Relaxed crystal structures

PrEuPd4 (F-43m), relaxed in r2SCAN:
{"group": "F-43m", "cell": {"a": 7.777}, "sites": [["Pr", "4a", 0, 0, 0], ["Eu", "4c", 0.25, 0.25, 0.25], ["Pd", "16e", 0.6249, 0.6249, 0.6249]]}

UPd5Al2 (I4/mmm), relaxed in r2SCAN:
{"group": "I4/mmm", "cell": {"a": 4.159, "c": 14.902}, "sites": [["U", "2a", 0, 0, 0], ["Pd", "2b", 0, 0, 0.5], ["Pd", "8g", 0, 0.5, 0.1457], ["Al", "4e", 0, 0, 0.2537]]}

PuPd2Si2 (I4/mmm), relaxed in r2SCAN:
{"group": "I4/mmm", "cell": {"a": 4.138, "c": 10.077}, "sites": [["Pu", "2a", 0, 0, 0], ["Pd", "4d", 0, 0.5, 0.25], ["Si", "4e", 0, 0, 0.3843]]}

UPd2Si2 (I4/mmm), relaxed in r2SCAN:
{"group": "I4/mmm", "cell": {"a": 4.096, "c": 10.255}, "sites": [["U", "2a", 0, 0, 0], ["Pd", "4d", 0, 0.5, 0.25], ["Si", "4e", 0, 0, 0.3862]]}

GdPd3As2 (C2/m), relaxed in r2SCAN:
{"group": "C2/m", "cell": {"a": 16.642, "b": 4.057, "c": 10.012, "beta": 107.69}, "sites": [["Gd", "2a", 0, 0, 0], ["Gd", "4i", 0.1531, 0, 0.7002], ["Pd", "2d", 0, 0.5, 0.5], ["Pd", "4i", 0.0428, 0, 0.3309], ["Pd", "4i", 0.2225, 0, 0.3895], ["Pd", "4i", 0.3198, 0, 0.0337], ["Pd", "4i", 0.3778, 0, 0.8013], ["As", "4i", 0.1995, 0, 0.132], ["As", "4i", 0.364, 0, 0.5453], ["As", "4i", 0.4601, 0, 0.2116]]}

NpPd5Al2 (I4/mmm), relaxed in r2SCAN:
{"group": "I4/mmm", "cell": {"a": 4.152, "c": 14.991}, "sites": [["Np", "2a", 0, 0, 0], ["Pd", "2b", 0, 0, 0.5], ["Pd", "8g", 0, 0.5, 0.1467], ["Al", "4e", 0, 0, 0.2534]]}

GdPd2Ga (Pnma), relaxed in r2SCAN:
{"group": "Pnma", "cell": {"a": 7.407, "b": 7.085, "c": 5.634}, "sites": [["Gd", "4c", 0.031, 0.25, 0.1466], ["Pd", "8d", 0.1804, 0.0521, 0.5887], ["Ga", "4c", 0.3822, 0.25, 0.854]]}

Gd2Pd2In (P4/mbm), relaxed in r2SCAN:
{"group": "P4/mbm", "cell": {"a": 7.72, "c": 3.767}, "sites": [["Gd", "4g", 0.1751, 0.6751, 0], ["Pd", "4h", 0.3722, 0.8722, 0.5], ["In", "2b", 0, 0, 0.5]]}

Gd2Pd2Cd (P4/mbm), relaxed in r2SCAN:
{"group": "P4/mbm", "cell": {"a": 7.688, "c": 3.787}, "sites": [["Gd", "4g", 0.1733, 0.6733, 0], ["Pd", "4h", 0.3716, 0.8716, 0.5], ["Cd", "2b", 0, 0, 0.5]]}
